Relaxed structures from a DFT study of Mo(NtBu)2(NMe2)2 adsorbed on Si(100)-(2×1), with one H on each dimer atom

They can include metastable forms and reference structures, such as a clean host or a free molecule. Learned potentials proposed many of the starting structures, and made any amorphous part.

A slab (C12H78MoN4Si112), relaxed in r2SCAN+rVV10 with the first 64 atoms held:
207
Lattice="15.3747 0 0 0 15.3747 0 0 0 34" pbc="T T F"
H 1.139 0 5.006
H 2.704 0 5.006
H 4.983 0 5.006
H 6.548 0 5.006
H 8.827 0 5.006
H 10.392 0 5.006
H 12.671 0 5.006
H 14.235 0 5.006
H 1.137 3.844 5
H 2.707 3.844 5
H 4.98 3.844 5
H 6.551 3.844 5
H 8.824 3.844 5
H 10.395 3.844 5
H 12.668 3.844 5
H 14.238 3.844 5
H 1.139 7.687 5.006
H 2.704 7.687 5.006
H 4.983 7.687 5.006
H 6.548 7.687 5.006
H 8.827 7.687 5.006
H 10.392 7.687 5.006
H 12.671 7.687 5.006
H 14.235 7.687 5.006
H 1.137 11.531 5
H 2.707 11.531 5
H 4.98 11.531 5
H 6.551 11.531 5
H 8.824 11.531 5
H 10.395 11.531 5
H 12.668 11.531 5
H 14.238 11.531 5
Si 0 0 5.928
Si 3.844 0 5.928
Si 7.687 0 5.928
Si 11.531 0 5.928
Si 0 3.844 5.928
Si 3.844 3.844 5.928
Si 7.687 3.844 5.928
Si 11.531 3.844 5.928
Si 0 7.687 5.928
Si 3.844 7.687 5.928
Si 7.687 7.687 5.928
Si 11.531 7.687 5.928
Si 0 11.531 5.928
Si 3.844 11.531 5.928
Si 7.687 11.531 5.928
Si 11.531 11.531 5.928
Si 0 1.922 7.287
Si 3.844 1.922 7.287
Si 7.687 1.922 7.287
Si 11.531 1.922 7.287
Si 0 5.766 7.287
Si 3.844 5.766 7.287
Si 7.687 5.766 7.287
Si 11.531 5.766 7.287
Si 0 9.609 7.287
Si 3.844 9.609 7.287
Si 7.687 9.609 7.287
Si 11.531 9.609 7.287
Si 0 13.453 7.287
Si 3.844 13.453 7.287
Si 7.687 13.453 7.287
Si 11.531 13.453 7.287
Si 1.922 1.957 8.647
Si 5.765 1.955 8.645
Si 9.609 1.956 8.642
Si 13.454 1.955 8.645
Si 1.922 5.731 8.647
Si 5.765 5.733 8.645
Si 9.609 5.734 8.642
Si 13.453 5.733 8.645
Si 1.922 9.641 8.645
Si 5.765 9.643 8.645
Si 9.609 9.642 8.64
Si 13.454 9.643 8.644
Si 1.922 13.424 8.646
Si 5.765 13.421 8.645
Si 9.609 13.417 8.639
Si 13.454 13.421 8.644
Si 1.922 0.004 9.924
Si 5.763 0.001 9.92
Si 13.456 0.001 9.919
Si 1.922 7.686 9.922
Si 5.764 7.688 9.918
Si 9.608 7.689 9.914
Si 13.453 7.688 9.918
Si 9.609 15.371 9.908
Si 1.922 3.844 10.095
Si 5.763 3.844 10.088
Si 9.609 3.846 10.082
Si 13.455 3.844 10.087
Si 1.922 11.533 10.083
Si 5.764 11.532 10.086
Si 9.609 11.53 10.079
Si 13.454 11.533 10.085
Si 0.001 0.006 11.242
Si 3.843 0.005 11.242
Si 3.845 7.686 11.238
Si 7.688 7.69 11.231
Si 11.529 7.691 11.229
Si 15.373 7.686 11.237
Si 7.691 15.37 11.225
Si 11.527 15.37 11.224
Si 3.846 3.844 11.498
Si 7.688 3.845 11.484
Si 11.53 3.846 11.483
Si 15.372 3.844 11.498
Si 0.003 11.535 11.486
Si 3.841 11.534 11.487
Si 7.69 11.53 11.481
Si 11.528 11.532 11.481
Si 3.847 1.814 12.746
Si 7.693 1.809 12.713
Si 11.524 1.81 12.711
Si 15.372 1.815 12.745
Si 3.847 5.876 12.738
Si 7.689 5.878 12.723
Si 11.528 5.879 12.721
Si 15.37 5.877 12.738
Si 0.001 9.504 12.724
Si 3.842 9.503 12.726
Si 7.689 9.503 12.724
Si 11.528 9.504 12.722
Si 0.003 13.564 12.732
Si 3.84 13.563 12.731
Si 7.691 13.559 12.72
Si 11.528 13.56 12.72
Si 5.784 1.189 13.939
Si 9.609 1.203 13.939
Si 13.434 1.194 13.937
Si 5.774 6.498 13.945
Si 9.609 6.486 13.944
Si 13.442 6.501 13.942
Si 1.921 8.896 13.947
Si 5.766 8.903 13.944
Si 9.609 8.894 13.945
Si 13.451 8.905 13.941
Si 5.77 14.16 13.94
Si 9.609 14.17 13.943
Si 13.448 14.164 13.941
Si 1.922 1.213 13.969
Si 1.921 6.485 13.95
Si 1.922 14.177 13.959
H 5.842 1.701 15.336
H 9.61 1.743 15.332
H 13.375 1.713 15.332
H 1.925 5.945 15.341
H 9.61 5.949 15.337
H 5.806 5.987 15.345
H 13.405 5.996 15.343
H 1.919 9.446 15.334
H 5.767 9.435 15.339
H 9.609 9.43 15.338
H 13.451 9.437 15.337
H 5.775 13.629 15.336
H 9.609 13.635 15.337
H 13.444 13.633 15.337
H 1.923 1.76 15.361
H 1.922 13.635 15.351
H 4.031 3.435 15.506
H 15.197 3.512 15.459
C 15.013 3.967 16.448
H 3.901 4.934 16.445
H 15.354 4.999 16.412
C 4.228 3.897 16.489
H 5.317 3.875 16.64
H 13.924 3.96 16.605
H 3.194 7.477 16.762
H 3.91 1.212 16.943
H 15.28 1.274 16.88
H 0.653 7.491 16.855
N 0.31 3.253 17.507
N 3.549 3.203 17.559
C 15.126 1.938 17.743
C 4.08 1.879 17.802
C 3.223 7.656 17.839
H 14.041 2.002 17.915
C 0.708 7.677 17.93
H 5.166 1.92 17.973
H 3.267 8.734 18.008
H 0.697 8.757 18.094
N 1.959 5.642 18.244
H 4.13 7.2 18.24
Mo 1.926 3.894 18.425
H 15.199 7.24 18.4
C 1.983 7.054 18.515
H 0.216 1.478 18.614
H 3.605 1.436 18.678
C 2.044 7.301 20.024
N 1.868 3.242 20.057
H 2.046 8.371 20.241
H 2.952 6.859 20.437
H 1.183 6.845 20.516
H 1.199 1.034 21.38
H 14.953 2.988 21.386
C 1.74 3.132 21.485
H 2.936 1.324 21.574
H 0.186 4.635 21.608
H 3.797 3.711 21.844
C 1.942 1.662 21.874
C 0.334 3.591 21.891
H 2.644 5.052 21.91
C 2.797 4.004 22.169
H 1.843 1.533 22.954
H 0.195 3.497 22.971
H 2.736 3.9 23.255

A slab (C12H78MoN4Si112), relaxed in r2SCAN+rVV10 with the first 64 atoms held:
207
Lattice="15.3747 0 0 0 15.3747 0 0 0 34" pbc="T T F"
H 1.139 0 5.006
H 2.704 0 5.006
H 4.983 0 5.006
H 6.548 0 5.006
H 8.827 0 5.006
H 10.392 0 5.006
H 12.671 0 5.006
H 14.235 0 5.006
H 1.137 3.844 5
H 2.707 3.844 5
H 4.98 3.844 5
H 6.551 3.844 5
H 8.824 3.844 5
H 10.395 3.844 5
H 12.668 3.844 5
H 14.238 3.844 5
H 1.139 7.687 5.006
H 2.704 7.687 5.006
H 4.983 7.687 5.006
H 6.548 7.687 5.006
H 8.827 7.687 5.006
H 10.392 7.687 5.006
H 12.671 7.687 5.006
H 14.235 7.687 5.006
H 1.137 11.531 5
H 2.707 11.531 5
H 4.98 11.531 5
H 6.551 11.531 5
H 8.824 11.531 5
H 10.395 11.531 5
H 12.668 11.531 5
H 14.238 11.531 5
Si 0 0 5.928
Si 3.844 0 5.928
Si 7.687 0 5.928
Si 11.531 0 5.928
Si 0 3.844 5.928
Si 3.844 3.844 5.928
Si 7.687 3.844 5.928
Si 11.531 3.844 5.928
Si 0 7.687 5.928
Si 3.844 7.687 5.928
Si 7.687 7.687 5.928
Si 11.531 7.687 5.928
Si 0 11.531 5.928
Si 3.844 11.531 5.928
Si 7.687 11.531 5.928
Si 11.531 11.531 5.928
Si 0 1.922 7.287
Si 3.844 1.922 7.287
Si 7.687 1.922 7.287
Si 11.531 1.922 7.287
Si 0 5.766 7.287
Si 3.844 5.766 7.287
Si 7.687 5.766 7.287
Si 11.531 5.766 7.287
Si 0 9.609 7.287
Si 3.844 9.609 7.287
Si 7.687 9.609 7.287
Si 11.531 9.609 7.287
Si 0 13.453 7.287
Si 3.844 13.453 7.287
Si 7.687 13.453 7.287
Si 11.531 13.453 7.287
Si 1.922 1.954 8.642
Si 5.766 1.955 8.645
Si 9.609 1.954 8.646
Si 13.452 1.955 8.645
Si 1.922 5.728 8.638
Si 5.767 5.733 8.645
Si 9.609 5.736 8.646
Si 13.452 5.733 8.644
Si 1.922 9.642 8.642
Si 5.766 9.642 8.645
Si 9.609 9.644 8.647
Si 13.452 9.642 8.645
Si 1.922 13.421 8.641
Si 5.766 13.42 8.645
Si 9.609 13.419 8.646
Si 13.452 13.42 8.644
Si 1.922 0.001 9.916
Si 5.767 0 9.919
Si 9.609 -0.001 9.921
Si 13.451 0 9.919
Si 1.923 7.682 9.905
Si 5.769 7.687 9.919
Si 9.609 7.691 9.924
Si 13.45 7.687 9.919
Si 1.923 3.842 10.081
Si 5.768 3.845 10.087
Si 9.609 3.846 10.086
Si 13.451 3.845 10.087
Si 1.922 11.534 10.08
Si 5.768 11.532 10.087
Si 9.61 11.531 10.093
Si 13.451 11.532 10.086
Si 0.001 0.001 11.231
Si 3.843 0.001 11.232
Si 0.005 7.68 11.221
Si 3.84 7.681 11.222
Si 7.688 7.693 11.243
Si 11.531 7.692 11.242
Si 7.688 15.373 11.238
Si 11.531 15.373 11.238
Si 0.002 3.842 11.483
Si 3.842 3.843 11.484
Si 7.69 3.847 11.491
Si 11.528 3.847 11.49
Si 0.002 11.533 11.48
Si 3.843 11.534 11.481
Si 7.686 11.532 11.496
Si 11.533 11.532 11.496
Si 0.002 1.814 12.724
Si 3.842 1.814 12.725
Si 7.69 1.814 12.728
Si 11.529 1.814 12.728
Si 0.004 5.872 12.72
Si 3.842 5.873 12.722
Si 7.691 5.878 12.735
Si 11.528 5.878 12.734
Si 0.01 9.495 12.704
Si 3.836 9.497 12.705
Si 7.686 9.504 12.743
Si 11.535 9.503 12.743
Si 0.002 13.563 12.724
Si 3.843 13.563 12.724
Si 7.688 13.563 12.738
Si 11.532 13.563 12.738
Si 1.922 1.205 13.946
Si 5.765 1.211 13.944
Si 13.454 1.211 13.943
Si 1.922 6.484 13.942
Si 5.761 6.481 13.943
Si 13.459 6.478 13.941
Si 1.923 8.892 13.935
Si 5.745 8.887 13.933
Si 13.477 8.883 13.93
Si 1.922 14.171 13.945
Si 5.76 14.179 13.945
Si 13.459 14.179 13.945
Si 9.609 1.205 13.952
Si 9.61 6.494 13.961
Si 9.61 8.905 13.968
Si 9.61 14.169 13.958
H 1.922 1.74 15.34
H 5.764 1.744 15.339
H 13.455 1.744 15.339
H 9.609 1.756 15.339
H 1.922 5.95 15.337
H 5.756 5.953 15.34
H 13.464 5.951 15.338
H 1.921 9.435 15.327
H 5.677 9.416 15.323
H 13.55 9.406 15.321
H 1.922 13.634 15.339
H 9.612 13.627 15.348
H 5.736 13.663 15.344
H 13.483 13.664 15.345
H 9.61 5.954 15.354
H 9.611 9.459 15.357
H 7.507 11.227 15.543
H 11.724 11.165 15.515
C 11.916 11.536 16.536
C 7.334 11.596 16.569
H 7.689 12.624 16.62
H 11.572 12.568 16.588
H 11.623 8.811 16.735
H 7.603 8.869 16.745
H 13.006 11.519 16.684
H 6.246 11.589 16.732
H 8.737 15.266 17.348
H 10.503 15.26 17.254
N 11.251 10.734 17.536
N 8.004 10.782 17.555
C 11.794 9.398 17.651
C 7.446 9.452 17.665
H 12.881 9.432 17.815
H 6.36 9.498 17.837
C 9.654 0.032 17.924
H 9.678 1.059 18.296
H 7.909 8.913 18.491
H 11.331 8.87 18.483
Mo 9.642 11.319 18.503
N 9.675 13.076 18.545
C 9.715 14.409 19.087
H 11.879 14.429 19.204
H 7.583 14.455 19.469
C 11.024 14.596 19.862
N 9.632 10.485 20.049
C 8.514 14.612 20.016
H 11.088 0.233 20.268
H 8.512 0.248 20.429
H 11.08 13.882 20.684
H 8.552 13.896 20.839
H 9.611 8.049 21.108
H 11.219 8.758 21.326
H 7.539 9.5 21.36
C 9.594 10.189 21.455
C 10.183 8.789 21.669
H 7.711 11.215 21.759
C 8.134 10.222 21.922
H 11.446 11.233 21.87
H 9.993 12.221 22.085
C 10.416 11.225 22.228
H 10.159 8.52 22.728
H 8.066 9.98 22.985
H 10.417 10.998 23.297

A slab (C12H78MoN4Si112), relaxed in r2SCAN+rVV10 with the first 64 atoms held:
207
Lattice="15.3747 0 0 0 15.3747 0 0 0 34" pbc="T T F"
H 1.139 0 5.006
H 2.704 0 5.006
H 4.983 0 5.006
H 6.548 0 5.006
H 8.827 0 5.006
H 10.392 0 5.006
H 12.671 0 5.006
H 14.235 0 5.006
H 1.137 3.844 5
H 2.707 3.844 5
H 4.98 3.844 5
H 6.551 3.844 5
H 8.824 3.844 5
H 10.395 3.844 5
H 12.668 3.844 5
H 14.238 3.844 5
H 1.139 7.687 5.006
H 2.704 7.687 5.006
H 4.983 7.687 5.006
H 6.548 7.687 5.006
H 8.827 7.687 5.006
H 10.392 7.687 5.006
H 12.671 7.687 5.006
H 14.235 7.687 5.006
H 1.137 11.531 5
H 2.707 11.531 5
H 4.98 11.531 5
H 6.551 11.531 5
H 8.824 11.531 5
H 10.395 11.531 5
H 12.668 11.531 5
H 14.238 11.531 5
Si 0 0 5.928
Si 3.844 0 5.928
Si 7.687 0 5.928
Si 11.531 0 5.928
Si 0 3.844 5.928
Si 3.844 3.844 5.928
Si 7.687 3.844 5.928
Si 11.531 3.844 5.928
Si 0 7.687 5.928
Si 3.844 7.687 5.928
Si 7.687 7.687 5.928
Si 11.531 7.687 5.928
Si 0 11.531 5.928
Si 3.844 11.531 5.928
Si 7.687 11.531 5.928
Si 11.531 11.531 5.928
Si 0 1.922 7.287
Si 3.844 1.922 7.287
Si 7.687 1.922 7.287
Si 11.531 1.922 7.287
Si 0 5.766 7.287
Si 3.844 5.766 7.287
Si 7.687 5.766 7.287
Si 11.531 5.766 7.287
Si 0 9.609 7.287
Si 3.844 9.609 7.287
Si 7.687 9.609 7.287
Si 11.531 9.609 7.287
Si 0 13.453 7.287
Si 3.844 13.453 7.287
Si 7.687 13.453 7.287
Si 11.531 13.453 7.287
Si 1.922 1.954 8.644
Si 5.766 1.954 8.642
Si 9.609 1.953 8.643
Si 13.452 1.954 8.642
Si 1.922 5.734 8.644
Si 5.766 5.735 8.642
Si 9.609 5.733 8.643
Si 13.452 5.736 8.643
Si 1.922 9.642 8.646
Si 5.765 9.644 8.645
Si 9.609 9.645 8.642
Si 13.454 9.644 8.646
Si 1.922 13.418 8.646
Si 5.765 13.418 8.646
Si 9.609 13.42 8.645
Si 13.454 13.417 8.646
Si 1.922 -0.001 9.919
Si 5.767 -0.001 9.916
Si 9.609 -0.001 9.92
Si 13.452 -0.001 9.916
Si 1.92 7.688 9.922
Si 5.764 7.689 9.918
Si 9.608 7.691 9.912
Si 13.455 7.69 9.92
Si 1.922 3.844 10.082
Si 5.77 3.844 10.078
Si 9.608 3.842 10.082
Si 13.449 3.845 10.078
Si 1.921 11.529 10.092
Si 5.761 11.53 10.093
Si 9.61 11.532 10.088
Si 13.457 11.529 10.094
Si 3.846 0 11.233
Si 7.686 -0.001 11.235
Si 11.532 -0.001 11.235
Si 15.372 -0.001 11.232
Si -0.001 7.689 11.242
Si 3.844 7.689 11.235
Si 7.689 7.69 11.229
Si 11.528 7.692 11.228
Si 3.851 3.846 11.474
Si 7.688 3.843 11.483
Si 11.529 3.842 11.481
Si 15.368 3.846 11.475
Si 0.004 11.525 11.504
Si 3.838 11.528 11.499
Si 7.687 11.531 11.49
Si 11.532 11.53 11.491
Si 3.851 1.822 12.715
Si 7.687 1.814 12.727
Si 11.531 1.814 12.726
Si 15.368 1.821 12.714
Si 3.85 5.869 12.718
Si 7.689 5.876 12.719
Si 11.525 5.875 12.712
Si 15.371 5.866 12.724
Si 3.833 9.493 12.74
Si 7.687 9.499 12.727
Si 11.53 9.498 12.73
Si 0.001 13.566 12.733
Si 3.842 13.566 12.733
Si 7.686 13.563 12.731
Si 11.533 13.563 12.731
Si 0.008 9.491 12.752
Si 1.922 1.237 13.924
Si 5.764 1.208 13.946
Si 9.609 1.206 13.946
Si 13.454 1.208 13.946
Si 1.926 6.452 13.938
Si 5.77 6.479 13.941
Si 9.609 6.48 13.941
Si 13.442 6.471 13.936
Si 5.764 8.889 13.944
Si 9.608 8.888 13.948
Si 1.922 14.213 13.933
Si 9.609 14.172 13.948
Si 1.925 8.857 13.976
Si 13.449 8.882 13.954
Si 5.764 14.173 13.952
Si 13.454 14.174 13.952
H 5.761 1.747 15.339
H 9.609 1.742 15.34
H 13.457 1.748 15.338
H 1.922 1.766 15.321
H 1.942 5.883 15.316
H 5.788 5.931 15.329
H 9.611 5.94 15.334
H 13.407 5.908 15.316
H 5.766 9.436 15.332
H 9.607 9.42 15.343
H 5.765 13.639 15.347
H 9.609 13.639 15.343
H 13.455 13.64 15.348
H 1.922 13.749 15.345
H 1.939 9.332 15.392
H 13.439 9.413 15.35
H 0.801 11.447 15.628
H 3.195 11.446 15.58
H 15.085 7.65 16.607
C 0.807 11.527 16.729
C 3.219 11.553 16.679
H 3.964 7.229 16.807
H 3.309 12.628 16.892
H 0.688 12.593 16.971
H 15.319 10.985 17.117
H 4.111 11.051 17.054
N 2.031 10.982 17.273
H 14.614 6.125 17.383
H 0.938 6.639 17.379
C 15.282 6.986 17.453
H 5.886 8.767 17.496
H 4.735 5.932 17.741
C 4.03 6.766 17.794
H 13.422 8.926 18.02
H 3.046 6.375 18.056
H 6.604 7.486 18.487
C 5.885 8.308 18.485
H 12.92 7.421 18.809
C 15.069 7.732 18.772
C 4.482 7.796 18.832
N 0.59 8.857 18.819
N 3.573 8.911 18.828
C 13.628 8.251 18.853
Mo 2.063 9.809 18.861
H 6.208 9.055 19.213
H 13.471 8.795 19.786
H 1.012 6.43 19.892
H 14.678 5.951 19.953
C 15.363 6.803 19.955
C 4.486 7.167 20.231
H 5.175 6.32 20.268
H 3.485 6.818 20.489
N 2.037 10.831 20.54
H 4.123 10.932 20.729
H 15.322 10.86 20.696
H 15.25 7.342 20.897
H 4.795 7.903 20.975
C 0.825 11.207 21.238
C 3.225 11.253 21.254
H 0.754 12.299 21.347
H 3.258 12.347 21.357
H 0.805 10.775 22.249
H 3.243 10.828 22.269

A slab (C12H78MoN4Si112), relaxed in r2SCAN+rVV10 with the first 64 atoms held:
207
Lattice="15.3747 0 0 0 15.3747 0 0 0 34" pbc="T T F"
H 1.139 0 5.006
H 2.704 0 5.006
H 4.983 0 5.006
H 6.548 0 5.006
H 8.827 0 5.006
H 10.392 0 5.006
H 12.671 0 5.006
H 14.235 0 5.006
H 1.137 3.844 5
H 2.707 3.844 5
H 4.98 3.844 5
H 6.551 3.844 5
H 8.824 3.844 5
H 10.395 3.844 5
H 12.668 3.844 5
H 14.238 3.844 5
H 1.139 7.687 5.006
H 2.704 7.687 5.006
H 4.983 7.687 5.006
H 6.548 7.687 5.006
H 8.827 7.687 5.006
H 10.392 7.687 5.006
H 12.671 7.687 5.006
H 14.235 7.687 5.006
H 1.137 11.531 5
H 2.707 11.531 5
H 4.98 11.531 5
H 6.551 11.531 5
H 8.824 11.531 5
H 10.395 11.531 5
H 12.668 11.531 5
H 14.238 11.531 5
Si 0 0 5.928
Si 3.844 0 5.928
Si 7.687 0 5.928
Si 11.531 0 5.928
Si 0 3.844 5.928
Si 3.844 3.844 5.928
Si 7.687 3.844 5.928
Si 11.531 3.844 5.928
Si 0 7.687 5.928
Si 3.844 7.687 5.928
Si 7.687 7.687 5.928
Si 11.531 7.687 5.928
Si 0 11.531 5.928
Si 3.844 11.531 5.928
Si 7.687 11.531 5.928
Si 11.531 11.531 5.928
Si 0 1.922 7.287
Si 3.844 1.922 7.287
Si 7.687 1.922 7.287
Si 11.531 1.922 7.287
Si 0 5.766 7.287
Si 3.844 5.766 7.287
Si 7.687 5.766 7.287
Si 11.531 5.766 7.287
Si 0 9.609 7.287
Si 3.844 9.609 7.287
Si 7.687 9.609 7.287
Si 11.531 9.609 7.287
Si 0 13.453 7.287
Si 3.844 13.453 7.287
Si 7.687 13.453 7.287
Si 11.531 13.453 7.287
Si 1.924 1.957 8.648
Si 5.765 1.956 8.648
Si 9.607 1.956 8.647
Si 13.453 1.958 8.639
Si 1.924 5.73 8.646
Si 5.765 5.729 8.649
Si 9.607 5.729 8.647
Si 13.453 5.735 8.641
Si 1.921 9.64 8.641
Si 5.766 9.642 8.645
Si 9.608 9.641 8.644
Si 13.453 9.638 8.642
Si 1.924 13.429 8.646
Si 5.764 13.424 8.646
Si 9.609 13.423 8.642
Si 13.452 13.414 8.637
Si 1.937 0.007 9.929
Si 5.763 0.003 9.926
Si 9.608 0 9.92
Si 1.921 7.686 9.917
Si 5.765 7.686 9.92
Si 9.608 7.685 9.919
Si 13.452 7.686 9.919
Si 13.452 15.371 9.898
Si 1.931 3.845 10.095
Si 5.763 3.841 10.098
Si 9.601 3.843 10.096
Si 13.452 3.849 10.079
Si 1.915 11.532 10.074
Si 5.765 11.533 10.084
Si 9.611 11.533 10.079
Si 13.452 11.526 10.079
Si 11.54 -0.001 11.219
Si 0 7.685 11.234
Si 3.842 7.689 11.235
Si 7.687 7.686 11.237
Si 11.529 7.686 11.235
Si 7.685 15.366 11.239
Si 15.369 15.366 11.213
Si 3.856 0.014 11.264
Si -0.001 3.846 11.479
Si 3.849 3.833 11.514
Si 7.679 3.833 11.511
Si 11.534 3.844 11.482
Si 3.832 11.536 11.469
Si 7.692 11.541 11.481
Si 11.533 11.53 11.478
Si 15.371 11.528 11.479
Si 7.698 1.787 12.747
Si 11.54 1.811 12.709
Si 15.365 1.805 12.695
Si -0.001 5.872 12.729
Si 3.847 5.882 12.738
Si 7.68 5.88 12.744
Si 11.529 5.872 12.728
Si 3.832 9.515 12.712
Si 7.695 9.513 12.715
Si 11.53 9.502 12.725
Si 15.372 9.501 12.724
Si 3.837 13.549 12.723
Si 7.684 13.56 12.737
Si 11.531 13.561 12.708
Si 15.363 13.559 12.713
Si 3.884 1.814 12.792
Si 1.897 1.194 13.918
Si 9.639 1.194 13.95
Si 13.456 1.202 13.93
Si 1.92 6.489 13.949
Si 13.451 6.484 13.947
Si 5.761 6.55 13.949
Si 1.92 8.899 13.944
Si 5.762 8.945 13.925
Si 9.608 8.898 13.946
Si 13.451 8.893 13.945
Si 1.909 14.162 13.929
Si 9.62 14.169 13.936
Si 13.446 14.17 13.934
Si 5.823 1.138 14.039
Si 9.609 6.487 13.952
Si 5.749 14.113 13.972
H 6.018 3.866 14.716
H 1.785 1.707 15.315
H 13.461 1.741 15.324
H 9.695 1.762 15.329
H 7.555 3.161 15.3
H 1.92 5.957 15.345
H 9.611 5.955 15.349
H 13.451 5.951 15.342
H 1.923 9.437 15.338
H 9.606 9.436 15.339
H 13.452 9.428 15.339
H 5.762 9.479 15.321
H 5.743 13.488 15.323
H 1.892 13.636 15.327
H 9.662 13.591 15.304
H 13.448 13.634 15.329
H 7.56 0.27 15.39
H 5.752 6.097 15.371
C 6.493 3.282 15.515
H 3.934 2.936 15.62
N 5.833 1.97 15.656
H 3.935 1.262 16.231
C 4.489 2.198 16.212
H 6.396 3.834 16.45
H 8.827 12.619 17.035
Mo 7.112 0.555 17.119
H 3.584 13.59 17.143
H 4.583 2.563 17.237
H 10.519 14.408 17.224
H 8.238 4.633 17.642
H 7.173 12.955 17.571
N 8.461 14.607 17.65
N 5.652 15.158 17.739
H 10.02 0.62 17.837
C 8.221 13.182 17.756
N 7.732 1.99 17.939
H 4.831 12.614 17.929
C 9.848 14.924 17.925
H 2.988 0.489 18.056
H 9.712 3.753 18.063
C 4.066 13.374 18.098
C 8.761 4.121 18.452
H 6.017 3.961 18.691
C 4.687 14.649 18.681
H 8.496 12.824 18.76
H 3.317 12.966 18.781
H 10.12 14.596 18.939
C 3.581 0.301 18.952
C 7.922 2.954 18.99
H 8.964 4.846 19.244
H 4.009 1.245 19.293
C 6.567 3.462 19.492
H 2.91 15.299 19.728
H 9.65 1.929 19.821
H 6.22 13.619 19.824
H 5.966 2.627 19.857
C 5.412 14.331 19.997
C 8.668 2.272 20.147
H 6.704 4.178 20.306
H 5.842 15.242 20.417
H 8.102 1.408 20.501
H 4.716 13.903 20.722
H 8.803 2.971 20.976

The free adsorbate (C12H30MoN4), relaxed in r2SCAN+rVV10:
47
C12H30MoN4
Mo 0.059 -0.456 -0.613
C -1.511 -0.643 2.89
C -0.158 -1.211 2.45
C -0.071 -2.698 2.816
C 0.984 -0.442 3.122
N -0.042 -1.091 1.021
H -2.324 -1.176 2.395
H -1.581 0.413 2.623
H -1.635 -0.74 3.972
H 0.885 -3.112 2.494
H -0.162 -2.832 3.897
H -0.871 -3.257 2.328
H 0.925 0.617 2.868
H 1.947 -0.825 2.783
H 0.928 -0.547 4.208
C 1.142 3.394 -1.319
C 0.07 2.697 -0.472
C 0.354 2.919 1.015
C -1.317 3.243 -0.829
N 0.097 1.293 -0.779
H 2.129 2.994 -1.082
H 0.95 3.233 -2.381
H 1.145 4.469 -1.124
H -0.398 2.411 1.62
H 1.335 2.518 1.275
H 0.337 3.985 1.257
H -1.526 3.085 -1.888
H -1.372 4.314 -0.62
H -2.084 2.731 -0.247
C 2.482 -0.457 -2.435
N 1.721 -1.144 -1.412
C 2.327 -2.405 -1.04
H 2.53 -1.049 -3.36
H 2.03 0.505 -2.666
H 3.517 -0.286 -2.103
H 2.373 -3.092 -1.897
H 1.756 -2.886 -0.248
H 3.357 -2.256 -0.685
C -2.279 -2.285 -1.219
N -1.55 -1.082 -1.558
C -2.14 -0.392 -2.686
H -1.843 -2.764 -0.344
H -2.267 -3.006 -2.049
H -3.333 -2.055 -1.002
H -1.597 0.526 -2.901
H -3.19 -0.135 -2.482
H -2.127 -1.02 -3.588
